Relaxed structures: Fm-3m Pt(110) on Pnma YCrO3(001)

4 cells of Pt(110) on 1 of YCrO3(001), with [1-10] along [100]; the film is strained by −0.7% and −4.4% in the plane and +5.0% along its normal. The learned potential PET-MAD placed the film on the substrate, for up to three pairs of terminations. DFT then relaxed up to 6 Å on each side of the interface, with the rest of the substrate held and the rest of the film rigid, and the same atoms of each slab alone.

The interface (Cr14O42Pt36Y14), relaxed in r2SCAN+rVV10:
106
Lattice="5.5269 0 0 0 7.5238 0 0 0 44.8" pbc="T T F"
O 1.85 0.173 7.071
O 1.851 3.59 7.069
O 0.123 5.643 7.475
Y 2.945 1.884 7.857
Y 2.452 5.644 7.875
Cr 0.182 3.793 7.971
Cr 0.181 7.495 7.973
O 5.232 1.882 8.14
O 3.908 4.142 8.928
O 3.91 7.143 8.929
O 1.081 4.106 9.642
O 1.082 7.176 9.64
O 2.55 1.881 10.002
Y 5.151 5.642 10.41
Y 0.353 1.881 10.635
Cr 2.779 3.77 10.551
Cr 2.78 7.517 10.551
O 2.974 5.643 11.102
O 4.425 0.43 11.58
O 4.425 3.331 11.581
O 1.667 0.408 12.167
O 1.667 3.354 12.167
O 0.196 5.643 12.617
Y 3.141 1.881 13.079
Cr 0 0 13.175
Cr 0 3.762 13.175
Y 2.386 5.643 13.27
O 5.331 1.881 13.732
O 3.859 4.17 14.182
O 3.859 7.116 14.182
O 1.096 4.17 14.78
O 1.096 7.116 14.78
O 2.567 1.881 15.231
Y 5.15 5.643 15.693
Cr 2.764 0 15.788
Cr 2.764 3.762 15.788
Y 0.377 1.881 15.883
O 2.96 5.643 16.345
O 4.431 0.408 16.796
O 4.431 3.354 16.796
O 1.667 0.408 17.394
O 1.667 3.354 17.394
O 0.196 5.643 17.844
Y 3.141 1.881 18.306
Cr 0 0 18.401
Cr 0 3.762 18.401
Y 2.386 5.643 18.497
O 5.331 1.881 18.958
O 3.853 4.168 19.401
O 3.852 7.118 19.402
O 1.105 4.17 19.998
O 1.104 7.115 19.998
O 2.576 1.881 20.48
Y 5.156 5.643 20.934
Cr 2.765 3.766 21.005
Cr 2.764 7.52 21.005
Y 0.378 1.882 21.123
O 2.948 5.643 21.56
O 4.474 0.33 21.931
O 4.475 3.433 21.933
O 1.661 0.381 22.628
O 1.661 3.382 22.628
O 0.205 5.643 23.148
Cr 5.474 0.029 23.593
Y 3.055 1.882 23.634
Cr 5.475 3.736 23.597
Y 2.362 5.645 23.679
O 5.303 1.882 23.933
O 3.727 4.004 24.332
O 3.727 7.284 24.332
Pt 0.899 3.803 26.147
Pt 0.9 7.5 26.148
Pt 3.672 0.011 26.303
Pt 3.672 3.768 26.303
Pt 2.23 1.89 27.526
Pt 5.074 1.889 27.574
Pt 2.235 5.651 27.56
Pt 5.07 5.651 27.579
Pt 3.64 0.007 28.984
Pt 3.64 3.771 28.983
Pt 0.883 0.015 29.052
Pt 0.883 3.764 29.052
Pt 2.264 1.889 30.485
Pt 5.017 1.89 30.491
Pt 2.263 5.651 30.489
Pt 5.021 5.651 30.493
Pt 0.879 0.008 31.949
Pt 3.643 0.008 31.949
Pt 0.879 3.77 31.949
Pt 3.643 3.77 31.949
Pt 2.262 1.889 33.397
Pt 5.025 1.889 33.397
Pt 2.262 5.651 33.397
Pt 5.025 5.651 33.397
Pt 0.881 0.009 34.876
Pt 3.644 0.009 34.876
Pt 0.881 3.771 34.876
Pt 3.644 3.771 34.876
Pt 2.265 1.89 36.386
Pt 5.028 1.89 36.386
Pt 2.265 5.652 36.386
Pt 5.028 5.652 36.386
Pt 0.886 0.009 37.7
Pt 3.65 0.009 37.7
Pt 0.886 3.771 37.7
Pt 3.65 3.771 37.7

The strained slab of Fm-3m Pt(110) alone (Pt36), relaxed in r2SCAN+rVV10:
36
Lattice="5.5269 0 0 0 7.5238 0 0 0 25.6" pbc="T T F"
Pt 0.879 0.011 7.11
Pt 3.643 0.011 7.11
Pt 0.879 3.773 7.11
Pt 3.643 3.773 7.11
Pt 2.26 1.892 8.426
Pt 5.024 1.892 8.426
Pt 2.26 5.654 8.426
Pt 5.024 5.654 8.426
Pt 0.877 0.01 9.918
Pt 3.641 0.01 9.918
Pt 0.877 3.772 9.918
Pt 3.641 3.772 9.918
Pt 2.259 1.891 11.363
Pt 5.022 1.891 11.363
Pt 2.259 5.653 11.363
Pt 5.022 5.653 11.363
Pt 0.877 0.011 12.803
Pt 3.641 0.011 12.803
Pt 0.877 3.772 12.803
Pt 3.641 3.772 12.803
Pt 2.26 1.892 14.252
Pt 5.023 1.892 14.252
Pt 2.26 5.654 14.252
Pt 5.023 5.654 14.252
Pt 0.879 0.012 15.731
Pt 3.642 0.012 15.731
Pt 0.879 3.774 15.731
Pt 3.642 3.774 15.731
Pt 2.263 1.892 17.24
Pt 5.026 1.892 17.24
Pt 2.263 5.654 17.24
Pt 5.026 5.654 17.24
Pt 0.884 0.011 18.554
Pt 3.648 0.011 18.554
Pt 0.884 3.773 18.554
Pt 3.648 3.773 18.554
